Relaxed structures from a DFT study of these cases:
- an O vacancy with added SH near the interface of amorphous Al2O3 on amorphous InGaZnO4
- an O vacancy near the interface of amorphous Al2O3 on amorphous InGaZnO4

They can include metastable forms and reference structures, such as a clean host or a free molecule. Learned potentials proposed many of the starting structures, and made any amorphous part.

A periodic cell (Al52Ga20HIn20O157SZn20, charge +3), relaxed in r2SCAN:
271
Lattice="11 0 0 0 11 0 0 0 25.6374" pbc="T T T"
O 7.569 9.491 0.218
Ga 8.317 3.739 0.303
O 0.275 9.932 0.254
In 2.587 3.943 0.514
Zn 3.591 0.53 0.701
O 5.679 7.197 0.659
Zn 7.026 0.277 0.753
Ga 5.712 5.308 1.038
In 9.4 9.096 1.028
O 8.978 5.32 1.07
In 3.559 7.484 1.116
O 5.873 3.246 1.176
In 10.94 6.155 1.162
O 1.388 7.729 1.178
O 3.864 5.347 1.417
O 9.094 2.652 1.617
Zn 10.987 2.918 1.65
O 3.115 2.188 1.686
O 3.265 9.908 1.726
O 0.422 0.99 1.762
Zn 1.405 9.643 1.871
O 0.906 4.502 2.189
O 5.774 0.296 2.39
O 8.681 10.674 2.376
Ga 5.679 2.131 2.546
O 9.568 7.561 2.527
O 6.372 5.604 2.834
Zn 8.402 5.831 2.886
Ga 10.256 0.36 3.008
O 4.212 7.731 3.104
Ga 2.776 2.036 3.459
Zn 8.77 2.926 3.479
O 0.249 9.754 3.471
In 4.153 9.908 3.593
O 7.061 2.166 3.812
Zn 4.83 4.746 3.779
O 0.952 6.74 3.783
O 4.521 2.721 3.893
Ga 1.205 4.892 3.987
Ga 10.617 7.994 3.987
In 7.267 10.944 4.08
O 9.325 4.593 4.215
In 5.98 7.367 4.219
O 1.531 3.009 4.338
Zn 2.808 7.116 4.294
O 9.985 1.476 4.447
O 2.846 0.478 4.467
O 3.086 5.173 4.537
O 5.908 9.435 4.551
O 7.843 6.939 4.992
Zn 1.388 10.165 5.005
O 2.8 8.88 5.111
Ga 5.782 2.514 5.407
O 6.087 4.359 5.407
O 8.641 10 5.376
Zn 0.073 2.869 5.62
O 10.569 8.145 5.804
O 0.738 4.856 5.942
In 8.225 5.032 5.893
O 4.836 6.889 5.948
O 6.634 0.981 5.95
In 2.71 4.048 6.329
In 9.63 0.48 6.368
Zn 2.856 0.935 6.552
O 4.22 2.412 6.561
In 8.552 8.234 6.565
Zn 0.18 6.511 6.722
O 0.627 10.723 6.691
In 3.724 8.308 6.896
Zn 5.478 5.346 7.014
O 1.568 2.408 7.109
O 9.793 2.49 7.06
O 4.068 10.47 7.274
O 9.281 6.317 7.377
O 7.442 4.235 7.639
O 1.64 7.657 7.609
In 6.264 10.836 7.608
O 6.94 8.858 7.787
Ga 0.691 9.255 7.801
O 3.852 4.551 8.008
O 8.372 0.355 8.1
In 8.06 2.462 8.462
Ga 4.377 2.682 8.47
O 10.026 9.028 8.631
O 6.026 1.791 8.666
In 0.236 2.936 8.66
O 5.887 6.025 8.752
Zn 8.363 5.428 8.928
O 4.032 8.319 8.989
Ga 3.727 10.296 9.132
O 1.838 9.826 9.241
O 3.29 1.28 9.337
In 6.143 7.961 9.478
O 9.411 3.74 9.589
Zn 2.175 7.62 9.611
O 10.746 1.239 9.9
Ga 4.54 5.348 9.855
O 5.471 10.322 9.914
In 9.25 10.76 9.893
Zn 1.476 0.459 10.137
O 1.554 3.698 10.097
Ga 9.923 7.817 10.09
O 4.503 3.497 10.231
O 8.273 6.98 10.17
O 0.441 6.879 10.332
Zn 6.076 1.26 10.554
O 8.03 1.37 10.636
O 3.093 6.247 10.755
Ga 2.954 2.738 10.948
O 5.614 6.579 11.157
O 9.732 9.284 11.292
In 9.551 2.548 11.439
In 1.153 5.259 11.486
O 2.15 1.259 11.736
O 3.099 9.158 11.727
Ga 4.202 7.551 11.924
Zn 4.699 10.339 11.941
Zn 7.444 6.593 11.954
O 5.187 1.126 12.251
O 10.564 4.027 12.347
O 5.625 8.758 12.44
O 2.923 3.865 12.56
O 7.489 4.655 12.574
S 5.883 3.996 12.743
O 10.177 1.099 12.891
Ga 0.994 1.196 13.14
Ga 9.768 8.896 13.096
H 2.432 3.374 13.268
O 8.181 7.858 13.267
Ga 2.182 9.152 13.318
O 0.55 8.203 13.373
Zn 4.057 5.171 13.543
O 3.501 7.049 13.52
O 0.993 5.539 13.624
Ga 6.173 1.427 13.741
Ga 6.637 8.727 13.948
O 7.814 2.244 14.023
O 1.507 10.722 14.031
Al 0.118 4.08 14.087
O 1.197 2.663 14.198
Al 7.944 4.033 14.217
O 6.58 10.55 14.34
Al 0.739 6.93 14.618
O 9.559 9.894 14.599
In 9.351 0.984 14.894
O 9.549 4.003 14.898
O 3.134 9.163 14.98
O 7.442 5.51 15.118
O 5.798 7.686 15.344
Al 3.724 7.506 15.375
O 5.455 1.546 15.492
O 4.194 5.699 15.5
O 10.242 7.174 15.498
O 3.132 3.445 15.826
O 2.034 6.802 15.758
Al 2.053 10.389 15.758
Al 6.328 0.074 16.037
Al 5.871 5.782 15.98
Al 9.912 8.925 16.048
Al 1.468 2.547 16.061
O 0.737 4.3 16.075
Al 8.701 6.462 16.058
Al 2.483 5.082 16.168
O 2.301 1.022 16.294
O 10.624 1.948 16.323
O 8.033 0.281 16.449
O 8.284 8.211 16.406
O 0.522 9.621 16.414
Al 4.64 2.811 16.474
Al 9.919 3.616 16.721
O 5.838 4.113 16.769
O 5.576 9.763 16.89
Al 6.618 8.258 17.024
O 8.998 5.174 17.243
O 8.182 2.84 17.257
O 3.984 7.677 17.334
O 6.707 6.422 17.459
O 2.773 10.15 17.62
Al 7.36 4.337 17.67
Al 8.034 1.232 17.929
O 2.573 5.23 17.919
Al 4.227 9.304 17.923
O 4.322 1.976 17.966
O 1.588 2.607 18.075
Al 1.009 9.59 18.143
Al 2.675 1.078 18.166
Al 2.786 6.892 18.415
O 10.396 3.523 18.534
O 6.533 0.599 18.629
O 1.433 7.969 18.628
O 10.249 9.12 18.646
Al 1.221 4.331 18.721
Al 0 1.834 18.8
O 6.848 8.539 18.781
O 0.971 0.235 18.862
O 9.449 0.883 18.88
O 0.174 5.767 18.927
Al 7.277 6.816 19.233
Al 9.518 5.068 19.281
O 7.537 4.744 19.377
O 9.007 6.848 19.411
Al 10.752 7.456 19.351
Al 5.153 1.538 19.508
O 4.603 9.348 19.676
Al 9.536 10.325 19.73
O 3.397 0.871 19.894
Al 6.433 9.981 19.857
O 3.524 6.754 20.008
O 1.944 4.264 20.401
O 6.009 6.404 20.399
O 0.55 1.933 20.526
O 6.032 2.818 20.478
O 8.039 10.25 20.564
Al 1.05 0.204 20.787
Al 6.2 4.632 20.826
Al 4.903 7.771 20.815
O 5.624 0.368 20.892
O 2.122 9.764 20.88
O 9.849 4.698 20.991
Al 3.812 10.475 20.998
Al 3.013 5.497 21.128
O 0.165 7.479 21.069
O 10.512 10.39 21.14
O 6.267 8.805 21.487
Al 1.38 3.03 21.553
O 4.439 4.584 21.675
Al 6.642 1.674 21.849
Al 1.716 8.188 21.826
Al 0.122 5.789 21.885
O 3.666 8.284 22.054
O 1.895 6.305 22.222
Al 7.646 9.647 22.188
O 8.306 2.352 22.265
O 7.237 4.867 22.323
Al 8.913 4.201 22.423
O 2.76 2.462 22.544
O 1.065 0.476 22.591
O 0.522 4.016 22.692
O 3.93 10.959 22.793
Al 10.662 10.257 22.926
Al 4.195 3.39 22.959
O 9.111 9.092 23.028
O 7.034 0.128 23.052
O 9.822 5.938 23.133
O 5.654 2.41 23.16
O 0.819 8.875 23.317
Al 2.532 0.866 23.359
O 5.056 6.457 23.614
Al 6.612 5.775 23.716
Al 4.168 7.923 23.685
Al 9.303 7.466 23.784
Al 5.4 10.847 23.794
Al 8.732 1.72 23.884
O 10.041 0.553 24.215
O 9.359 3.539 24.221
O 7.604 7.179 24.216
O 5.377 9.14 24.277
Al 0.135 3.963 24.37
O 4.094 3.498 24.724
O 2.856 8.061 24.827
O 2.185 0.538 25.012
Al 5.748 2.65 25.04
Al 1.066 8.407 25.047
O 6.715 4.618 25.097
O 7.538 1.969 25.201
O 1.036 5.182 25.244
O 10.292 7.672 25.249
Al 6.563 8.226 25.216
O 5.238 0.826 25.28
O 0.644 2.606 25.379
Al 0.476 0.767 25.522

A periodic cell (Al52Ga20HIn20O157SZn20, net moment 1 μB), relaxed in r2SCAN:
271
Lattice="11 0 0 0 11 0 0 0 25.6374" pbc="T T T"
O 7.595 9.493 0.201
O 0.301 9.925 0.227
Ga 8.312 3.769 0.314
In 2.583 3.952 0.497
O 5.71 7.185 0.634
Zn 7.03 0.273 0.746
Zn 3.591 0.54 0.703
In 9.428 9.104 1.038
Ga 5.701 5.3 1.065
O 8.978 5.346 1.086
In 3.588 7.52 1.083
O 1.405 7.731 1.137
O 5.863 3.241 1.164
In 10.961 6.158 1.189
O 3.848 5.389 1.314
O 3.102 2.207 1.647
O 9.096 2.675 1.6
Zn 10.996 2.902 1.648
O 3.334 9.825 1.614
O 0.411 0.977 1.738
Zn 1.458 9.652 1.853
O 0.943 4.48 2.163
O 5.801 0.303 2.35
O 8.742 10.661 2.388
O 9.612 7.571 2.522
Ga 5.749 2.137 2.563
O 6.384 5.564 2.847
Zn 8.431 5.838 2.941
Ga 10.32 0.33 3.057
O 4.274 7.702 3.084
Ga 2.809 2.04 3.439
Zn 8.82 2.905 3.494
O 0.338 9.745 3.471
In 4.226 9.888 3.522
O 0.986 6.719 3.679
O 7.122 2.13 3.803
O 4.557 2.715 3.88
Zn 4.934 4.732 3.938
Ga 1.279 4.878 3.97
Ga 10.684 7.997 3.977
In 7.329 10.949 4.102
O 2.876 0.391 4.205
O 9.358 4.573 4.234
Zn 2.821 7.118 4.228
O 1.567 3.01 4.329
In 6.021 7.338 4.265
O 10.049 1.486 4.458
O 5.992 9.405 4.465
O 3.148 5.196 4.552
O 7.92 6.906 4.966
Zn 1.529 10.205 5.015
O 2.874 8.835 5.085
O 8.726 10.064 5.415
Ga 5.694 2.468 5.475
O 6.135 4.279 5.494
Zn 0.081 2.954 5.633
O 10.623 8.145 5.781
O 6.566 0.938 5.92
O 0.797 4.921 5.894
In 8.269 5 5.939
O 5.004 6.831 6.063
In 9.7 0.555 6.441
In 2.74 4.094 6.393
O 4.116 2.387 6.565
In 8.614 8.254 6.557
O 0.749 10.769 6.701
Zn 0.225 6.535 6.751
In 3.798 8.266 6.884
Zn 2.702 0.959 6.97
O 9.69 2.638 7.016
O 1.458 2.534 7.131
O 4.101 10.402 7.197
Zn 5.61 5.369 7.264
O 9.337 6.325 7.391
O 1.68 7.683 7.598
In 6.29 10.845 7.622
O 7.393 4.401 7.746
O 6.984 8.852 7.75
Ga 0.726 9.291 7.838
O 8.372 0.429 8.116
O 3.955 4.541 8.055
In 8.037 2.553 8.489
Ga 4.334 2.712 8.531
O 6.009 1.881 8.633
O 10.036 9.066 8.614
In 0.173 3.048 8.735
O 3.239 1.175 9.022
Zn 8.433 5.519 9.004
O 4.126 8.338 8.993
O 5.898 6.109 9.117
Ga 3.766 10.244 9.062
O 1.873 9.802 9.277
O 9.373 3.826 9.643
Zn 2.179 7.649 9.574
In 6.259 8.117 9.561
O 10.848 1.188 9.652
O 5.535 10.394 9.812
O 1.603 3.911 9.95
In 9.291 10.894 9.953
Zn 1.585 0.567 10.062
Ga 9.89 7.906 10.114
Ga 4.617 5.303 10.161
O 8.235 7.049 10.246
O 0.407 6.947 10.341
O 4.456 3.42 10.362
Zn 6.055 1.35 10.524
O 8.011 1.49 10.594
O 3.147 6.406 10.697
Ga 2.791 3.075 11.172
O 9.717 9.355 11.312
In 1.03 5.335 11.512
In 9.21 2.813 11.649
O 2.192 1.411 11.672
O 3.161 9.219 11.728
O 5.438 6.035 11.806
Zn 4.773 10.277 11.831
Ga 4.195 7.541 11.862
Zn 7.475 6.236 12.008
O 5.787 8.617 12.072
O 5.278 1.003 12.211
O 10.942 3.63 12.251
O 2.615 4.31 12.498
O 8.073 4.446 12.456
O 10.126 1.073 12.817
Ga 0.956 1.272 13.022
Ga 9.754 8.901 13.102
O 8.217 7.764 13.237
Zn 3.961 5.344 13.309
Ga 2.222 9.116 13.316
O 0.536 8.255 13.428
S 5.446 3.642 13.542
O 3.374 7.256 13.496
O 0.475 5.625 13.613
Ga 6.153 1.333 13.751
Ga 6.639 8.59 13.779
O 1.545 10.765 13.921
O 7.818 2.111 13.984
Al 0.128 3.966 14.02
Al 7.919 3.955 14.133
O 1.073 2.511 14.346
O 6.5 10.382 14.266
H 4.423 3.267 14.351
O 9.52 9.89 14.612
Al 0.633 6.956 14.656
In 9.43 1.001 14.863
O 9.547 3.78 14.877
O 7.481 5.474 15.052
O 3.097 9.19 15.054
O 5.761 7.629 15.235
O 4.144 5.703 15.424
Al 3.67 7.503 15.354
O 5.464 1.384 15.555
O 10.222 7.229 15.645
O 1.993 6.74 15.706
Al 1.979 10.431 15.659
Al 5.849 5.681 15.836
O 3.148 3.377 15.89
Al 8.662 6.467 16.046
Al 6.361 10.918 15.962
Al 1.468 2.503 16.107
O 0.746 4.251 16.137
Al 2.501 5.036 16.137
Al 9.838 8.97 16.104
O 2.31 0.982 16.336
O 8.039 0.212 16.417
O 8.201 8.21 16.386
O 0.491 9.673 16.391
O 10.617 1.862 16.51
Al 4.662 2.704 16.494
Al 9.911 3.572 16.696
O 5.809 4.061 16.745
O 5.557 9.691 16.873
Al 6.536 8.169 16.967
O 8.976 5.132 17.197
O 8.144 2.794 17.263
O 3.961 7.652 17.315
O 6.673 6.351 17.373
Al 7.334 4.307 17.618
O 2.763 10.14 17.709
Al 7.998 1.173 17.89
O 2.573 5.209 17.899
Al 4.208 9.277 17.909
O 4.32 1.927 18.01
O 1.598 2.571 18.103
Al 1.014 9.581 18.101
Al 2.669 1.03 18.192
Al 2.76 6.869 18.385
O 10.375 3.51 18.526
O 6.524 0.523 18.645
O 1.399 7.943 18.579
O 10.214 9.098 18.581
Al 10.955 1.795 18.699
Al 1.2 4.302 18.665
O 6.782 8.457 18.746
O 0.921 0.202 18.858
O 9.394 0.854 18.883
O 0.159 5.745 18.902
Al 9.503 5.036 19.235
Al 7.243 6.751 19.175
O 7.505 4.723 19.334
O 8.979 6.816 19.348
Al 10.725 7.431 19.293
Al 5.149 1.479 19.526
O 4.592 9.316 19.669
Al 9.526 10.297 19.702
Al 6.423 9.93 19.82
O 3.37 0.839 19.939
O 3.494 6.741 19.988
O 1.908 4.252 20.374
O 5.98 6.358 20.363
O 0.506 1.913 20.487
O 6.035 2.776 20.475
O 8.031 10.159 20.533
Al 1.026 0.194 20.754
Al 6.186 4.596 20.802
Al 4.895 7.739 20.785
O 5.622 0.32 20.899
O 2.084 9.732 20.861
O 9.811 4.694 20.961
O 0.138 7.462 21.02
Al 3.783 10.412 21.003
Al 2.988 5.469 21.093
O 10.491 10.367 21.121
Al 1.343 3.006 21.511
O 6.258 8.749 21.479
O 4.414 4.549 21.638
Al 6.642 1.637 21.847
Al 0.096 5.775 21.839
Al 1.686 8.168 21.795
O 3.66 8.291 22.02
O 1.872 6.292 22.185
Al 7.629 9.608 22.168
O 8.301 2.333 22.264
O 7.22 4.848 22.305
Al 8.9 4.191 22.406
O 2.732 2.453 22.518
O 1.052 0.457 22.565
O 0.489 3.996 22.661
O 3.91 10.935 22.79
Al 4.181 3.362 22.933
Al 10.647 10.243 22.907
O 7.022 0.095 23.029
O 9.099 9.078 23.015
O 5.644 2.387 23.14
O 9.812 5.937 23.101
Al 2.516 0.859 23.338
O 0.797 8.851 23.289
O 5.05 6.444 23.549
Al 4.175 7.917 23.648
Al 6.602 5.765 23.704
Al 9.306 7.458 23.778
Al 5.389 10.834 23.782
Al 8.742 1.732 23.891
O 10.035 0.544 24.198
O 9.344 3.549 24.208
O 7.601 7.17 24.191
O 5.387 9.123 24.26
Al 0.124 3.961 24.351
O 4.088 3.483 24.692
O 2.855 8.046 24.771
O 2.185 0.55 24.995
Al 5.74 2.641 25.032
Al 1.069 8.393 25.026
O 6.714 4.615 25.086
O 7.533 1.961 25.189
O 1.014 5.182 25.221
O 10.291 7.667 25.237
Al 6.586 8.227 25.208
O 5.231 0.819 25.255
O 0.619 2.597 25.35
Al 0.476 0.761 25.514

A periodic cell (Al52Ga20HIn20O157SZn20, net moment 1 μB), relaxed in r2SCAN:
271
Lattice="11 0 0 0 11 0 0 0 25.6374" pbc="T T T"
O 7.591 9.491 0.199
O 0.296 9.921 0.227
Ga 8.309 3.76 0.314
In 2.58 3.947 0.5
O 5.709 7.185 0.646
Zn 7.017 0.27 0.733
Zn 3.587 0.536 0.702
In 9.423 9.097 1.041
Ga 5.699 5.297 1.068
O 8.977 5.337 1.085
In 3.582 7.514 1.09
O 1.398 7.727 1.141
O 5.856 3.233 1.162
In 10.957 6.151 1.191
O 3.846 5.384 1.317
O 3.097 2.202 1.647
O 9.095 2.666 1.599
O 3.334 9.82 1.613
O 0.412 0.97 1.739
Zn 10.995 2.895 1.652
Zn 1.457 9.649 1.852
O 0.941 4.474 2.167
O 5.804 0.297 2.345
O 8.749 10.649 2.395
O 9.616 7.561 2.526
Ga 5.754 2.13 2.563
O 6.385 5.555 2.849
Zn 8.433 5.829 2.941
Ga 10.326 0.319 3.059
O 4.271 7.695 3.089
Ga 2.811 2.032 3.44
Zn 8.825 2.895 3.495
O 0.346 9.738 3.477
In 4.231 9.881 3.52
O 0.996 6.714 3.69
O 7.126 2.123 3.804
O 4.56 2.705 3.881
Zn 4.937 4.722 3.94
Ga 1.286 4.871 3.975
Ga 10.69 7.989 3.979
In 7.335 10.94 4.101
O 2.881 0.382 4.201
O 9.362 4.565 4.232
Zn 2.829 7.112 4.248
O 1.571 3.003 4.332
In 6.023 7.331 4.264
O 10.056 1.477 4.458
O 5.998 9.396 4.461
O 3.154 5.186 4.561
O 7.92 6.898 4.972
Zn 1.54 10.195 5.018
O 2.89 8.832 5.1
O 8.73 10.054 5.419
Ga 5.696 2.456 5.475
O 6.136 4.269 5.496
Zn 0.089 2.946 5.639
O 10.629 8.141 5.784
O 6.557 0.92 5.914
O 0.805 4.913 5.901
In 8.275 4.992 5.938
O 5.005 6.825 6.063
In 9.716 0.541 6.439
In 2.749 4.088 6.404
O 4.119 2.379 6.572
In 8.617 8.246 6.564
Zn 0.233 6.53 6.749
O 0.769 10.761 6.71
In 3.815 8.264 6.902
Zn 2.703 0.947 6.991
O 9.701 2.623 7.015
O 1.468 2.529 7.141
O 4.109 10.395 7.226
Zn 5.623 5.365 7.258
O 9.346 6.314 7.387
O 1.693 7.673 7.603
In 6.297 10.833 7.624
O 7.4 4.388 7.745
O 6.987 8.842 7.765
Ga 0.743 9.282 7.845
O 8.381 0.414 8.106
O 3.973 4.53 8.072
In 8.048 2.538 8.482
Ga 4.349 2.692 8.531
O 6.021 1.859 8.624
O 10.051 9.049 8.609
In 0.188 3.037 8.747
O 3.244 1.166 9.044
Zn 8.445 5.505 8.997
O 4.131 8.327 9.017
O 5.905 6.113 9.104
Ga 3.78 10.234 9.097
O 1.883 9.784 9.299
O 10.854 1.17 9.643
O 9.384 3.811 9.632
Zn 2.187 7.634 9.579
In 6.266 8.113 9.586
O 5.547 10.387 9.841
In 9.293 10.879 9.942
O 1.647 3.879 9.952
Zn 1.581 0.546 10.077
Ga 4.622 5.279 10.124
Ga 9.91 7.884 10.107
O 8.248 7.042 10.226
O 4.495 3.393 10.364
O 0.424 6.923 10.351
Zn 6.058 1.344 10.528
O 8.014 1.478 10.583
O 3.143 6.37 10.701
Ga 2.832 3.022 11.163
O 9.724 9.342 11.296
In 1.112 5.313 11.514
In 9.203 2.808 11.643
O 2.197 1.38 11.687
O 5.446 5.972 11.778
O 3.206 9.203 11.776
Ga 4.192 7.497 11.881
Zn 4.86 10.253 11.901
Zn 7.48 6.209 11.968
O 5.81 8.546 12.025
O 5.235 1.04 12.21
O 10.968 3.609 12.211
O 8.179 4.488 12.442
O 2.673 4.23 12.519
O 10.146 1.084 12.811
Ga 0.962 1.296 13.037
Ga 9.74 8.874 13.078
Zn 4.1 5.237 13.245
O 8.229 7.723 13.211
Ga 2.2 9.156 13.307
O 0.54 8.251 13.399
O 3.435 7.132 13.513
O 0.525 5.599 13.618
Ga 6.078 1.499 13.732
Ga 6.646 8.516 13.767
O 7.829 2.105 13.897
O 1.534 10.785 13.944
S 5.517 3.701 13.962
Al 0.065 3.962 13.959
Al 7.872 3.989 14.098
O 6.495 10.301 14.188
O 1.09 2.569 14.357
Al 0.618 6.962 14.631
O 9.518 9.873 14.58
In 9.371 0.975 14.809
H 3.092 3.224 14.816
O 9.527 3.795 14.871
O 3.084 9.165 15.019
O 7.499 5.498 15.09
O 5.749 7.587 15.234
Al 3.674 7.476 15.343
O 5.459 1.292 15.535
O 4.092 5.702 15.576
O 10.203 7.226 15.617
O 1.949 6.785 15.72
Al 1.987 10.416 15.678
O 3.124 3.354 15.784
Al 5.829 5.633 15.847
Al 6.377 10.838 15.861
Al 8.651 6.474 16.075
Al 9.828 8.966 16.076
Al 1.288 2.457 16.155
O 0.745 4.247 16.236
Al 2.432 5.109 16.163
O 2.256 1.008 16.306
O 8.026 0.207 16.377
Al 4.784 2.711 16.389
O 8.195 8.224 16.394
O 0.474 9.67 16.389
O 10.545 1.861 16.469
Al 9.844 3.57 16.704
O 5.783 4.087 16.89
O 5.562 9.679 16.853
Al 6.523 8.15 16.971
O 8.977 5.14 17.231
O 8.116 2.805 17.258
O 3.952 7.675 17.325
O 6.689 6.355 17.396
O 2.753 10.158 17.647
Al 7.332 4.332 17.667
Al 7.982 1.165 17.854
O 4.312 1.966 17.916
O 2.573 5.203 17.911
Al 4.204 9.299 17.893
Al 2.677 1.055 18.146
O 1.567 2.562 18.092
Al 0.996 9.584 18.099
Al 2.767 6.877 18.39
O 10.349 3.497 18.54
O 6.516 0.535 18.631
Al 1.169 4.308 18.639
O 1.405 7.954 18.587
O 10.214 9.098 18.594
Al 10.935 1.794 18.759
O 6.775 8.472 18.751
O 0.915 0.201 18.865
O 9.377 0.846 18.864
O 0.145 5.753 18.893
Al 7.244 6.775 19.194
Al 9.495 5.048 19.253
Al 10.727 7.439 19.305
O 7.525 4.737 19.375
O 8.979 6.834 19.377
Al 5.149 1.516 19.463
O 4.577 9.337 19.657
Al 9.512 10.294 19.701
Al 6.41 9.95 19.811
O 3.39 0.871 19.87
O 3.49 6.742 19.989
O 1.893 4.249 20.357
O 5.974 6.373 20.373
O 0.496 1.906 20.51
O 6.023 2.794 20.451
O 8.016 10.172 20.532
Al 1.01 0.182 20.765
Al 6.179 4.61 20.806
Al 4.878 7.752 20.783
O 5.604 0.347 20.874
O 2.107 9.757 20.867
O 9.823 4.695 20.972
O 0.152 7.467 21.026
Al 3.799 10.473 20.969
Al 2.977 5.466 21.084
O 10.478 10.36 21.122
Al 1.34 3.015 21.511
O 6.234 8.771 21.475
O 4.404 4.554 21.637
Al 6.624 1.649 21.828
Al 1.702 8.172 21.801
Al 0.1 5.779 21.852
O 3.645 8.258 22.031
O 1.87 6.281 22.189
Al 7.616 9.613 22.164
O 8.29 2.336 22.254
O 7.215 4.852 22.31
Al 8.894 4.193 22.406
O 2.73 2.444 22.505
O 1.04 0.449 22.573
O 0.495 3.997 22.67
O 3.908 10.942 22.772
Al 4.172 3.366 22.93
Al 10.635 10.236 22.912
O 7.006 0.1 23.018
O 9.086 9.076 23.011
O 5.639 2.4 23.13
O 9.808 5.939 23.106
Al 2.509 0.853 23.335
O 0.793 8.848 23.29
O 5.044 6.429 23.578
Al 6.6 5.76 23.713
Al 4.167 7.9 23.656
Al 9.297 7.458 23.781
Al 5.38 10.826 23.773
Al 8.73 1.728 23.881
O 10.021 0.539 24.196
O 9.338 3.544 24.202
O 7.594 7.168 24.195
O 5.378 9.117 24.258
Al 0.118 3.954 24.355
O 4.077 3.477 24.69
O 2.848 8.041 24.778
O 2.182 0.545 24.992
Al 5.733 2.64 25.027
Al 1.063 8.389 25.028
O 6.712 4.609 25.091
O 5.222 0.816 25.244
O 7.525 1.958 25.183
O 1.008 5.175 25.226
O 10.285 7.666 25.239
Al 6.578 8.225 25.211
O 0.612 2.589 25.351
Al 0.471 0.755 25.513
